Relaxed point defects in MgZn4O5 (P3m1)

Each is one defect in a periodic cell, named by the atoms that it adds and removes. Nearby atoms may have rearranged, and its site needn't be the most stable one. Unless it was free, the lattice is the bulk crystal's, which may come from another functional.

Cu in place of one Zn atom (CuMg18O90Zn71, charge -1), relaxed in r2SCAN:
180
Lattice="9.7352 0 0 4.8676 8.4309 0 0 0 25.9006" pbc="T T T"
Mg 3.246 0.005 0.008
Mg 6.489 0.005 0.007
Mg 9.735 0.01 0.026
Mg 4.868 2.817 0.008
Mg 8.116 2.814 0.024
Mg 11.355 2.814 0.024
Mg 6.49 5.626 0.007
Mg 9.735 5.627 0.008
Mg 12.981 5.626 0.007
O 3.25 1.878 0.558
O 6.488 1.878 0.558
O 9.737 1.88 0.586
O 4.869 4.691 0.56
O 8.113 4.693 0.558
O 11.359 4.694 0.558
O 6.494 7.498 0.559
O 9.736 7.5 0.559
O 12.978 7.498 0.558
Zn 3.248 1.874 2.545
Zn 6.483 1.873 2.546
Zn 4.866 4.687 2.548
Zn 8.109 4.69 2.545
Zn 11.357 4.692 2.545
Zn 6.492 7.491 2.546
Zn 9.732 7.496 2.545
Zn 12.973 7.492 2.545
Zn 9.734 1.877 2.592
O 3.245 0.001 3.17
O 6.486 0.001 3.17
O 1.639 2.824 3.154
O 4.866 2.815 3.172
O 8.094 2.823 3.156
O 3.245 5.622 3.174
O 6.488 5.622 3.176
O 9.733 5.626 3.169
O 4.865 8.414 3.152
Mg 9.735 0.004 5.145
Mg 1.63 2.817 5.149
Mg 3.24 0.005 5.156
Mg 6.495 0.005 5.157
Mg 4.869 2.816 5.16
Mg 8.109 2.814 5.151
Mg 3.247 5.623 5.162
Mg 6.491 5.622 5.165
Mg 9.735 5.618 5.155
O 9.741 1.883 5.548
O 3.253 1.877 5.7
O 6.485 1.877 5.701
O 4.869 4.688 5.712
O 8.112 4.689 5.705
O 11.361 4.692 5.701
O 6.49 7.495 5.701
O 9.735 7.497 5.695
O 12.982 7.495 5.7
Cu 9.707 1.831 7.538
Zn 3.214 1.872 7.696
Zn 6.511 1.872 7.697
Zn 4.865 4.683 7.711
Zn 8.125 4.657 7.701
Zn 11.34 4.658 7.696
Zn 6.476 7.517 7.696
Zn 9.731 7.491 7.686
Zn 12.987 7.516 7.695
O 1.65 2.827 8.325
O 4.864 2.799 8.299
O 8.073 2.827 8.339
O 6.497 5.625 8.3
O 9.733 5.628 8.31
O 12.969 5.626 8.298
O 4.863 8.38 8.346
O 8.119 8.426 8.309
O 11.345 8.426 8.309
Zn 3.244 0.005 10.288
Zn 6.498 0.005 10.289
Zn 9.74 0.018 10.288
Zn 4.871 2.807 10.279
Zn 8.129 2.805 10.282
Zn 11.346 2.805 10.27
Zn 6.498 5.626 10.28
Zn 9.738 5.617 10.289
Zn 12.978 5.625 10.278
O 3.247 1.875 10.922
O 6.49 1.873 10.926
O 4.869 4.685 10.903
O 8.115 4.688 10.926
O 11.36 4.686 10.922
O 6.496 7.494 10.928
O 9.737 7.495 10.913
O 12.979 7.494 10.926
O 9.738 1.876 10.954
Zn 3.243 1.873 12.888
Zn 6.488 1.872 12.892
Zn 9.734 1.873 12.913
Zn 4.866 4.682 12.874
Zn 8.11 4.682 12.892
Zn 11.357 4.681 12.887
Zn 6.489 7.491 12.894
Zn 9.733 7.492 12.884
Zn 12.978 7.491 12.893
O 1.626 2.812 13.533
O 4.866 2.814 13.526
O 8.107 2.811 13.534
O 3.247 5.617 13.526
O 6.485 5.617 13.528
O 9.735 5.621 13.527
O 4.866 8.426 13.533
O 8.114 8.43 13.528
O 11.355 8.429 13.528
Zn 0.004 0.002 15.5
Zn 3.25 0.004 15.497
Zn 6.493 0.004 15.497
Zn 1.629 2.815 15.5
Zn 4.871 2.816 15.495
Zn 8.115 2.815 15.501
Zn 3.25 5.624 15.496
Zn 6.493 5.624 15.496
Zn 9.74 5.625 15.496
O 3.25 1.877 16.133
O 6.491 1.877 16.133
O 9.739 1.877 16.132
O 4.871 4.687 16.134
O 8.116 4.688 16.133
O 11.361 4.688 16.133
O 6.495 7.497 16.132
O 9.738 7.497 16.133
O 12.982 7.496 16.132
Zn 3.243 1.873 18.106
Zn 6.488 1.873 18.106
Zn 9.733 1.873 18.104
Zn 4.866 4.684 18.106
Zn 8.111 4.684 18.105
Zn 11.356 4.684 18.105
Zn 6.489 7.493 18.105
Zn 9.733 7.494 18.105
Zn 12.978 7.493 18.105
O 3.244 0 18.729
O 6.489 0 18.729
O 9.734 0 18.728
O 4.866 2.81 18.729
O 8.111 2.811 18.728
O 11.356 2.811 18.729
O 6.489 5.621 18.729
O 9.734 5.621 18.729
O 12.979 5.621 18.73
Zn 0.003 0.006 20.703
Zn 3.248 0.006 20.704
Zn 6.494 0.006 20.704
Zn 1.625 2.816 20.704
Zn 4.871 2.815 20.704
Zn 8.116 2.816 20.703
Zn 3.248 5.626 20.704
Zn 6.494 5.626 20.704
Zn 9.738 5.625 20.704
O 3.247 1.878 21.328
O 6.493 1.879 21.328
O 9.737 1.878 21.33
O 4.87 4.688 21.325
O 8.115 4.688 21.327
O 11.36 4.688 21.328
O 6.492 7.499 21.328
O 9.737 7.499 21.325
O 12.983 7.499 21.327
Zn 3.24 1.877 23.309
Zn 6.49 1.877 23.309
Zn 9.733 1.876 23.312
Zn 4.865 4.686 23.305
Zn 8.111 4.684 23.308
Zn 11.355 4.684 23.309
Zn 6.485 7.499 23.309
Zn 9.733 7.496 23.305
Zn 12.981 7.499 23.309
O 3.244 0.003 23.934
O 6.488 0.003 23.934
O 9.734 0.005 23.946
O 4.866 2.814 23.934
O 8.112 2.813 23.945
O 11.355 2.813 23.945
O 6.489 5.624 23.933
O 9.734 5.624 23.934
O 12.979 5.624 23.933

Cu in place of one Zn atom (CuMg18O90Zn71, charge +1, atomic moments summing to 1.9 μB), relaxed in r2SCAN:
180
Lattice="9.7352 0 0 4.8676 8.4309 0 0 0 25.9006" pbc="T T T"
Mg 0.001 0 0.002
Mg 3.246 0.002 0
Mg 6.492 0.002 -0.002
Mg 1.624 2.812 -0.002
Mg 8.113 2.812 0.001
Mg 3.246 5.621 -0.002
Mg 6.491 5.622 0.001
Mg 9.737 5.621 0
O 3.247 1.876 0.549
O 6.492 1.875 0.55
O 9.737 1.875 0.549
O 4.869 4.685 0.549
O 9.738 7.496 0.549
O 8.115 4.686 0.552
O 11.36 4.685 0.55
O 6.493 7.496 0.551
O 12.982 7.495 0.55
Zn 3.243 1.871 2.533
Zn 6.488 1.871 2.533
Zn 9.733 1.871 2.533
Zn 4.865 4.682 2.533
Zn 8.11 4.682 2.534
Zn 11.356 4.682 2.533
Zn 6.488 7.492 2.534
Zn 9.733 7.492 2.533
Zn 12.978 7.492 2.533
O 1.621 2.809 3.162
O 4.866 2.809 3.163
O 8.111 2.809 3.162
O 3.244 5.619 3.164
O 6.488 5.619 3.163
O 9.734 5.62 3.162
O 4.866 8.43 3.162
O 8.112 8.43 3.163
O 11.356 8.43 3.163
Mg 0 -0.001 5.135
Mg 3.246 0 5.136
Mg 6.49 0 5.136
Mg 1.623 2.811 5.135
Mg 4.868 2.811 5.135
Mg 8.112 2.811 5.135
Mg 3.246 5.62 5.136
Mg 6.49 5.62 5.136
Mg 9.735 5.622 5.135
O 3.246 1.874 5.705
O 6.491 1.874 5.705
O 9.736 1.874 5.701
O 4.868 4.685 5.709
O 8.114 4.685 5.704
O 11.358 4.685 5.704
O 6.491 7.495 5.704
O 9.736 7.495 5.708
O 12.981 7.494 5.704
Zn 3.243 1.87 7.679
Zn 6.486 1.87 7.679
Zn 9.732 1.871 7.675
Zn 4.864 4.682 7.684
Zn 8.11 4.683 7.679
Zn 11.354 4.682 7.678
Zn 6.488 7.491 7.679
Zn 9.732 7.492 7.683
Zn 12.976 7.491 7.679
O 4.865 2.807 8.316
O 8.11 2.809 8.31
O 11.355 2.808 8.31
O 6.489 5.619 8.316
O 9.733 5.618 8.316
O 12.976 5.619 8.316
O 8.11 8.429 8.316
O 11.356 8.429 8.316
O 14.6 8.429 8.31
Zn 3.248 0.002 10.293
Zn 6.494 0.003 10.293
Zn 1.628 2.814 10.284
Zn 4.87 2.812 10.292
Zn 8.112 2.815 10.284
Zn 3.247 5.622 10.293
Zn 6.493 5.623 10.293
Zn 9.738 5.622 10.292
Zn 4.871 8.429 10.283
O 3.244 1.876 10.929
O 6.494 1.877 10.929
O 9.737 1.875 10.911
O 4.869 4.685 10.925
O 8.115 4.683 10.928
O 11.359 4.683 10.929
O 6.49 7.497 10.929
O 9.738 7.496 10.925
O 12.984 7.496 10.929
Zn 3.241 1.87 12.9
Zn 6.487 1.872 12.9
Zn 9.732 1.871 12.871
Zn 4.864 4.681 12.897
Zn 8.111 4.683 12.899
Zn 11.354 4.682 12.9
Zn 6.489 7.492 12.9
Zn 9.734 7.493 12.897
Zn 12.978 7.492 12.901
O 6.491 0 13.531
O 9.734 0.009 13.542
O 4.864 2.807 13.531
O 8.12 2.804 13.541
O 11.345 2.803 13.542
O 6.488 5.618 13.528
O 9.734 5.62 13.529
O 12.977 5.619 13.531
O 8.111 8.429 13.53
Zn 3.257 0.001 15.497
Zn 6.497 0.005 15.499
Zn 1.624 2.813 15.5
Zn 4.864 2.812 15.499
Zn 8.104 2.824 15.499
Zn 3.244 5.616 15.5
Zn 6.488 5.619 15.496
Zn 9.741 5.633 15.497
Zn 4.874 8.418 15.501
O 3.235 1.875 16.136
O 6.494 1.88 16.135
O 4.867 4.683 16.13
O 8.118 4.689 16.127
O 11.353 4.676 16.136
O 6.497 7.496 16.126
O 9.744 7.501 16.137
O 12.986 7.494 16.135
O 9.725 1.868 16.2
Cu 9.689 1.844 18.123
Zn 3.233 1.864 18.108
Zn 6.482 1.882 18.106
Zn 4.865 4.683 18.104
Zn 8.112 4.722 18.098
Zn 11.344 4.682 18.108
Zn 6.522 7.473 18.098
Zn 9.75 7.506 18.113
Zn 12.982 7.483 18.105
O 3.251 0.001 18.723
O 6.513 0.015 18.721
O 4.853 2.805 18.717
O 8.13 2.838 18.696
O 11.292 2.775 18.694
O 6.482 5.615 18.725
O 9.739 5.629 18.722
O 12.97 5.61 18.718
O 4.898 8.425 18.698
Zn 6.497 0.005 20.709
Zn 4.868 2.816 20.71
Zn 8.118 2.823 20.709
Zn 11.35 2.808 20.71
Zn 3.248 5.619 20.71
Zn 6.492 5.622 20.712
Zn 9.739 5.631 20.709
Zn 4.879 8.428 20.71
Zn 8.123 8.43 20.71
O 3.238 1.88 21.296
O 6.5 1.885 21.295
O 9.733 1.872 21.302
O 4.869 4.686 21.311
O 8.119 4.688 21.308
O 11.358 4.677 21.298
O 6.497 7.498 21.308
O 9.746 7.501 21.314
O 12.993 7.497 21.297
Zn 3.242 1.872 23.3
Zn 6.49 1.874 23.299
Zn 9.73 1.87 23.307
Zn 4.866 4.683 23.306
Zn 8.112 4.683 23.306
Zn 11.356 4.682 23.301
Zn 6.489 7.493 23.306
Zn 9.736 7.494 23.309
Zn 12.981 7.493 23.3
O 3.245 0.002 23.917
O 6.494 0.002 23.914
O 4.866 2.806 23.912
O 8.111 2.81 23.918
O 11.355 2.808 23.913
O 6.49 5.62 23.918
O 9.736 5.62 23.917
O 12.977 5.621 23.913
O 4.867 8.43 23.918
Mg 4.869 2.811 25.898

Cu in place of one Zn atom (CuMg18O90Zn71, charge -3), relaxed in r2SCAN:
180
Lattice="9.7352 0 0 4.8676 8.4309 0 0 0 25.9006" pbc="T T T"
Mg 3.25 0.004 0.013
Mg 6.493 0.003 0.012
Mg 9.739 0.01 0.033
Mg 4.871 2.815 0.013
Mg 8.12 2.813 0.032
Mg 11.358 2.813 0.032
Mg 3.25 5.625 0.013
Mg 6.492 5.624 0.012
Mg 9.739 5.626 0.012
O 3.253 1.876 0.586
O 6.491 1.876 0.585
O 9.74 1.88 0.618
O 4.872 4.689 0.59
O 8.116 4.694 0.585
O 11.362 4.694 0.586
O 6.498 7.497 0.586
O 9.74 7.498 0.586
O 12.981 7.497 0.586
Zn 3.25 1.873 2.561
Zn 6.487 1.873 2.559
Zn 9.739 1.88 2.613
Zn 4.869 4.685 2.566
Zn 8.111 4.693 2.559
Zn 11.36 4.692 2.561
Zn 6.494 7.492 2.56
Zn 9.736 7.496 2.56
Zn 12.979 7.494 2.56
O 3.248 0 3.19
O 6.49 0.001 3.19
O 1.646 2.826 3.178
O 4.87 2.814 3.194
O 8.095 2.826 3.174
O 3.249 5.624 3.194
O 6.49 5.623 3.197
O 9.736 5.626 3.19
O 4.87 8.415 3.175
Mg 0.004 0.008 5.166
Mg 3.246 0.004 5.171
Mg 6.501 0.008 5.172
Mg 1.639 2.823 5.173
Mg 4.872 2.818 5.177
Mg 8.114 2.817 5.164
Mg 3.253 5.624 5.176
Mg 6.496 5.627 5.181
Mg 9.738 5.622 5.171
O 9.748 1.89 5.524
O 3.26 1.874 5.701
O 6.488 1.88 5.703
O 4.876 4.691 5.716
O 8.116 4.693 5.71
O 11.365 4.701 5.702
O 6.495 7.498 5.709
O 9.743 7.5 5.702
O 12.985 7.493 5.703
Cu 9.612 1.768 7.527
Zn 3.212 1.877 7.708
Zn 6.521 1.872 7.709
Zn 4.869 4.683 7.724
Zn 8.13 4.664 7.714
Zn 11.345 4.653 7.708
Zn 6.483 7.517 7.713
Zn 9.737 7.495 7.701
Zn 12.992 7.518 7.708
O 1.632 2.815 8.276
O 4.868 2.798 8.283
O 8.065 2.845 8.342
O 6.5 5.626 8.29
O 9.74 5.633 8.296
O 12.972 5.626 8.283
O 8.125 8.428 8.297
O 11.35 8.427 8.301
O 4.873 8.357 8.353
Zn 11.333 2.796 10.223
Zn 3.243 0.005 10.292
Zn 6.5 0.006 10.296
Zn 9.741 0.016 10.298
Zn 4.87 2.806 10.278
Zn 8.132 2.806 10.289
Zn 6.499 5.625 10.284
Zn 9.739 5.616 10.291
Zn 12.978 5.624 10.278
O 3.238 1.879 10.881
O 6.489 1.874 10.902
O 9.739 1.875 10.935
O 4.87 4.684 10.877
O 8.116 4.69 10.906
O 11.359 4.674 10.881
O 6.499 7.492 10.909
O 9.738 7.495 10.885
O 12.979 7.491 10.905
Zn 3.241 1.877 12.865
Zn 6.489 1.874 12.887
Zn 9.737 1.875 12.909
Zn 4.867 4.683 12.866
Zn 8.113 4.684 12.889
Zn 11.359 4.678 12.864
Zn 6.491 7.493 12.892
Zn 9.735 7.493 12.875
Zn 12.98 7.491 12.889
O 3.25 0.005 13.495
O 6.488 0 13.499
O 1.63 2.814 13.504
O 4.864 2.813 13.493
O 8.109 2.813 13.507
O 3.246 5.615 13.493
O 6.487 5.617 13.5
O 9.742 5.621 13.494
O 4.868 8.427 13.507
Zn 0.002 0.001 15.491
Zn 3.248 0.004 15.481
Zn 6.491 0.002 15.484
Zn 1.627 2.814 15.486
Zn 4.867 2.813 15.479
Zn 8.113 2.813 15.49
Zn 3.247 5.62 15.479
Zn 6.49 5.621 15.485
Zn 9.739 5.622 15.48
O 3.247 1.875 16.102
O 6.488 1.875 16.1
O 9.737 1.875 16.102
O 4.867 4.684 16.101
O 8.115 4.687 16.101
O 11.359 4.686 16.102
O 6.494 7.495 16.1
O 9.735 7.494 16.1
O 12.979 7.493 16.099
Zn 3.245 1.873 18.081
Zn 6.489 1.873 18.08
Zn 9.735 1.874 18.081
Zn 4.867 4.684 18.08
Zn 8.113 4.684 18.08
Zn 11.357 4.684 18.082
Zn 6.491 7.494 18.079
Zn 9.734 7.494 18.079
Zn 12.98 7.494 18.079
O 0.001 0.001 18.714
O 3.246 0.001 18.716
O 6.491 0.001 18.715
O 1.623 2.811 18.716
O 4.868 2.811 18.716
O 8.113 2.811 18.715
O 3.246 5.622 18.716
O 6.491 5.622 18.715
O 9.736 5.622 18.716
Zn 0.003 0.004 20.689
Zn 3.247 0.003 20.69
Zn 6.494 0.003 20.69
Zn 1.625 2.812 20.69
Zn 4.87 2.812 20.69
Zn 8.116 2.812 20.689
Zn 3.247 5.623 20.69
Zn 6.494 5.623 20.69
Zn 9.738 5.622 20.691
O 3.246 1.876 21.337
O 6.493 1.876 21.337
O 9.737 1.875 21.339
O 4.87 4.686 21.333
O 8.115 4.685 21.336
O 11.36 4.685 21.337
O 6.491 7.497 21.336
O 9.737 7.496 21.332
O 12.984 7.497 21.336
Zn 3.242 1.875 23.303
Zn 6.493 1.875 23.303
Zn 9.735 1.874 23.306
Zn 4.867 4.684 23.298
Zn 8.113 4.681 23.303
Zn 11.358 4.681 23.303
Zn 6.487 7.496 23.303
Zn 9.734 7.494 23.298
Zn 12.983 7.496 23.303
O 0.001 0.003 23.973
O 3.246 0 23.959
O 6.49 0 23.958
O 1.622 2.811 23.972
O 4.868 2.812 23.958
O 8.115 2.811 23.972
O 3.247 5.621 23.959
O 6.49 5.621 23.958
O 9.736 5.622 23.958

Cu in place of one Zn atom (CuMg18O90Zn71, atomic moments summing to 1 μB), relaxed in r2SCAN:
180
Lattice="9.7352 0 0 4.8676 8.4309 0 0 0 25.9006" pbc="T T T"
O 3.247 1.875 0.559
O 6.492 1.874 0.56
O 9.736 1.875 0.559
O 4.869 4.685 0.558
O 8.114 4.685 0.56
O 11.36 4.686 0.559
O 6.491 7.495 0.56
O 9.741 7.497 0.559
O 12.981 7.496 0.559
Zn 3.243 1.871 2.537
Zn 6.488 1.87 2.537
Zn 9.732 1.871 2.537
Zn 4.865 4.681 2.537
Zn 8.108 4.682 2.538
Zn 11.355 4.682 2.537
Zn 6.487 7.491 2.537
Zn 9.734 7.493 2.536
Zn 12.977 7.492 2.536
O 1.621 2.809 3.173
O 4.866 2.809 3.175
O 8.111 2.809 3.176
O 3.243 5.619 3.175
O 6.488 5.619 3.178
O 9.733 5.62 3.174
O 4.866 8.429 3.175
O 8.111 8.429 3.175
O 11.356 8.429 3.178
Mg 3.245 -0.001 5.147
Mg 1.622 2.81 5.146
Mg 4.868 2.81 5.147
Mg 8.112 2.81 5.148
Mg 3.245 5.62 5.147
Mg 9.734 5.621 5.147
Mg 4.867 8.43 5.147
Mg 6.49 0 5.15
Mg 6.489 5.62 5.15
O 3.245 1.874 5.715
O 6.49 1.875 5.719
O 9.736 1.874 5.716
O 4.867 4.684 5.719
O 8.113 4.684 5.718
O 11.358 4.684 5.715
O 6.49 7.495 5.718
O 9.735 7.494 5.718
O 12.981 7.494 5.718
Zn 3.242 1.872 7.695
Zn 6.488 1.872 7.699
Zn 9.732 1.872 7.695
Zn 4.865 4.682 7.699
Zn 8.111 4.682 7.698
Zn 11.355 4.681 7.694
Zn 6.488 7.493 7.698
Zn 9.733 7.492 7.698
Zn 12.978 7.492 7.698
O 3.243 0 8.316
O 4.864 2.808 8.316
O 8.111 2.809 8.317
O 11.355 2.809 8.316
O 6.488 5.619 8.316
O 9.734 5.619 8.315
O 12.976 5.619 8.316
O 11.356 8.43 8.316
O 14.601 8.43 8.316
Zn 0.003 0.003 10.301
Zn 3.25 0.006 10.301
Zn 6.496 0.005 10.3
Zn 1.624 2.812 10.299
Zn 4.867 2.811 10.3
Zn 8.116 2.814 10.302
Zn 3.245 5.621 10.301
Zn 6.494 5.623 10.301
Zn 9.742 5.622 10.3
O 3.243 1.877 10.925
O 6.491 1.877 10.916
O 9.737 1.876 10.922
O 4.869 4.685 10.913
O 8.117 4.688 10.914
O 11.36 4.682 10.925
O 6.494 7.497 10.914
O 9.739 7.497 10.912
O 12.983 7.495 10.916
Zn 3.228 1.877 12.913
Zn 6.484 1.875 12.902
Zn 9.729 1.87 12.908
Zn 4.862 4.681 12.898
Zn 8.113 4.685 12.899
Zn 11.352 4.668 12.913
Zn 6.49 7.494 12.899
Zn 9.736 7.495 12.896
Zn 12.978 7.487 12.902
O 3.247 0 13.512
O 6.491 0.001 13.51
O 4.858 2.809 13.514
O 8.106 2.813 13.511
O 6.486 5.619 13.503
O 9.736 5.623 13.513
O 12.974 5.613 13.515
O 4.865 8.425 13.511
O 11.343 2.803 13.554
Zn 3.266 0.011 15.493
Zn 6.511 0.013 15.491
Zn 4.845 2.815 15.497
Zn 8.105 2.819 15.494
Zn 3.236 5.603 15.498
Zn 6.486 5.622 15.482
Zn 9.754 5.634 15.493
Zn 4.87 8.428 15.494
Zn 11.308 2.783 15.55
O 9.678 1.844 16.143
O 3.227 1.877 16.13
O 6.475 1.886 16.102
O 4.869 4.687 16.112
O 8.12 4.701 16.084
O 11.351 4.67 16.131
O 6.507 7.496 16.085
O 9.755 7.506 16.111
O 12.983 7.479 16.103
Zn 3.209 1.872 18.115
Zn 6.491 1.905 18.078
Zn 4.869 4.684 18.095
Zn 8.13 4.736 18.058
Zn 11.339 4.652 18.116
Zn 6.544 7.482 18.059
Zn 9.787 7.523 18.092
Zn 13.009 7.477 18.08
Cu 9.631 1.813 18.161
O 6.545 0.03 18.702
O 4.856 2.808 18.708
O 11.317 2.785 18.743
O 8.114 2.879 18.685
O 3.238 5.609 18.709
O 6.495 5.622 18.704
O 9.748 5.65 18.712
O 4.928 8.393 18.688
O 8.145 8.425 18.711
Zn 0.031 0.008 20.685
Zn 3.268 0.007 20.694
Zn 6.517 0.016 20.688
Zn 1.628 2.813 20.71
Zn 4.871 2.816 20.692
Zn 8.137 2.834 20.683
Zn 3.251 5.62 20.692
Zn 6.502 5.628 20.688
Zn 9.752 5.637 20.694
O 3.255 1.877 21.318
O 6.511 1.894 21.285
O 9.736 1.874 21.314
O 4.878 4.69 21.302
O 8.129 4.701 21.307
O 11.365 4.69 21.319
O 6.513 7.5 21.308
O 9.764 7.51 21.307
O 13.007 7.501 21.287
Zn 3.245 1.871 23.301
Zn 6.492 1.877 23.27
Zn 9.731 1.87 23.298
Zn 4.867 4.683 23.284
Zn 8.113 4.685 23.289
Zn 11.357 4.684 23.301
Zn 6.491 7.493 23.29
Zn 9.738 7.495 23.29
Zn 12.985 7.493 23.271
O 6.498 0.004 23.912
O 1.621 2.809 23.925
O 4.873 2.81 23.919
O 8.11 2.813 23.922
O 3.248 5.624 23.92
O 6.49 5.62 23.921
O 9.735 5.624 23.925
O 4.868 8.427 23.922
O 8.115 8.428 23.926
Mg 0.001 0 25.895
Mg 3.247 0 25.898
Mg 6.493 0.003 25.887
Mg 1.623 2.811 25.898
Mg 4.87 2.811 25.893
Mg 8.112 2.812 25.895
Mg 3.247 5.623 25.894
Mg 6.491 5.621 25.894
Mg 9.735 5.622 25.897

Cu in place of one Zn atom (CuMg18O90Zn71, charge +3, atomic moments summing to 1.9 μB), loosely relaxed in r2SCAN:
180
Lattice="9.7352 0 0 4.8676 8.4309 0 0 0 25.9006" pbc="T T T"
Mg 0.002 0.001 0.005
Mg 3.247 0.002 0.011
Mg 6.494 0.003 0.011
Mg 1.624 2.812 0.003
Mg 4.87 2.811 0.011
Mg 8.115 2.813 0.004
Mg 3.247 5.622 0.011
Mg 6.492 5.622 0.012
Mg 9.738 5.622 0.01
O 3.245 1.877 0.562
O 6.495 1.878 0.563
O 9.738 1.875 0.56
O 4.87 4.686 0.56
O 8.116 4.684 0.562
O 11.36 4.683 0.562
O 6.491 7.498 0.562
O 9.739 7.497 0.559
O 12.985 7.497 0.564
Zn 3.238 1.873 2.538
Zn 6.491 1.874 2.538
Zn 9.733 1.872 2.531
Zn 4.863 4.68 2.536
Zn 8.112 4.679 2.538
Zn 11.355 4.677 2.538
Zn 6.485 7.496 2.538
Zn 9.735 7.495 2.535
Zn 12.984 7.495 2.54
O 3.244 0 3.171
O 6.493 0.001 3.171
O 9.736 0.009 3.199
O 4.865 2.806 3.173
O 8.119 2.807 3.194
O 11.348 2.804 3.197
O 6.489 5.62 3.165
O 9.736 5.62 3.169
O 12.977 5.62 3.174
Mg 3.253 0.001 5.139
Mg 6.493 0.002 5.14
Mg 4.864 2.809 5.143
Mg 6.491 5.622 5.134
Mg 9.739 5.631 5.137
Mg 12.978 5.62 5.143
Mg 1.629 2.818 5.162
Mg 8.1 2.825 5.159
Mg 4.871 8.42 5.166
O 3.24 1.873 5.736
O 6.492 1.876 5.73
O 4.869 4.685 5.712
O 8.119 4.694 5.718
O 11.354 4.684 5.732
O 6.499 7.496 5.72
O 9.742 7.5 5.72
O 12.982 7.496 5.729
O 9.728 1.88 5.82
Cu 9.693 1.837 7.737
Zn 3.241 1.866 7.696
Zn 6.479 1.875 7.688
Zn 4.867 4.685 7.674
Zn 8.113 4.726 7.675
Zn 11.35 4.694 7.692
Zn 6.525 7.467 7.678
Zn 9.744 7.503 7.682
Zn 12.975 7.48 7.687
O 3.249 0.003 8.321
O 6.508 0.011 8.32
O 4.859 2.81 8.318
O 8.139 2.834 8.289
O 11.29 2.782 8.29
O 3.243 5.611 8.32
O 6.485 5.611 8.323
O 9.739 5.629 8.32
O 4.898 8.422 8.3
Zn 3.256 0 10.295
Zn 6.495 0.004 10.296
Zn 4.87 2.818 10.298
Zn 8.121 2.822 10.296
Zn 11.351 2.809 10.298
Zn 3.251 5.62 10.297
Zn 6.492 5.622 10.297
Zn 9.74 5.633 10.294
Zn 4.88 8.425 10.301
O 3.238 1.883 10.902
O 6.504 1.886 10.901
O 9.734 1.871 10.908
O 4.871 4.687 10.921
O 8.12 4.686 10.911
O 11.36 4.678 10.904
O 6.497 7.497 10.915
O 9.744 7.502 10.922
O 12.992 7.499 10.906
Zn 3.244 1.875 12.891
Zn 6.491 1.876 12.89
Zn 9.733 1.872 12.897
Zn 4.868 4.685 12.9
Zn 8.114 4.685 12.895
Zn 11.358 4.683 12.891
Zn 6.491 7.495 12.897
Zn 9.737 7.496 12.902
Zn 12.981 7.494 12.892
O 0 0 13.51
O 3.246 0.004 13.511
O 6.495 0.004 13.51
O 1.622 2.81 13.506
O 4.868 2.808 13.509
O 8.113 2.812 13.509
O 6.493 5.622 13.512
O 9.738 5.621 13.51
O 12.978 5.622 13.51
Zn 0.004 0.003 15.491
Zn 3.249 0.004 15.492
Zn 6.496 0.005 15.493
Zn 1.627 2.814 15.488
Zn 4.872 2.813 15.492
Zn 8.116 2.815 15.49
Zn 3.248 5.624 15.492
Zn 6.495 5.624 15.492
Zn 9.739 5.624 15.491
O 3.248 1.878 16.112
O 6.494 1.878 16.114
O 9.739 1.877 16.111
O 4.871 4.687 16.112
O 8.117 4.688 16.114
O 11.361 4.687 16.113
O 6.494 7.498 16.114
O 9.74 7.498 16.11
O 12.985 7.497 16.114
Zn 3.245 1.874 18.099
Zn 6.49 1.873 18.1
Zn 9.735 1.874 18.098
Zn 4.867 4.684 18.098
Zn 8.113 4.685 18.1
Zn 11.358 4.684 18.099
Zn 6.49 7.495 18.1
Zn 9.735 7.495 18.097
Zn 12.98 7.494 18.1
O -0.001 0 18.714
O 3.245 0 18.715
O 6.489 0 18.716
O 1.622 2.811 18.714
O 4.867 2.811 18.715
O 8.113 2.811 18.714
O 3.245 5.62 18.716
O 6.49 5.62 18.715
O 9.735 5.622 18.715
Zn 0.001 0.001 20.702
Zn 3.247 0.001 20.703
Zn 6.49 0.002 20.704
Zn 1.625 2.813 20.702
Zn 4.869 2.813 20.703
Zn 8.113 2.813 20.702
Zn 3.247 5.622 20.704
Zn 6.491 5.622 20.703
Zn 9.736 5.623 20.703
O 3.247 1.875 21.313
O 6.492 1.876 21.314
O 9.737 1.876 21.31
O 4.869 4.686 21.317
O 8.114 4.687 21.314
O 11.359 4.686 21.314
O 6.492 7.496 21.313
O 9.737 7.496 21.316
O 12.982 7.496 21.314
Zn 3.246 1.873 23.308
Zn 6.49 1.873 23.309
Zn 9.735 1.873 23.304
Zn 4.868 4.684 23.312
Zn 8.113 4.685 23.309
Zn 11.358 4.685 23.308
Zn 6.491 7.494 23.308
Zn 9.736 7.494 23.312
Zn 12.98 7.494 23.308
O -0.001 0 23.917
O 3.244 0 23.921
O 6.49 0 23.921
O 1.621 2.809 23.916
O 4.866 2.809 23.921
O 8.112 2.809 23.917
O 6.49 5.62 23.921
O 9.734 5.619 23.921
O 12.978 5.62 23.921
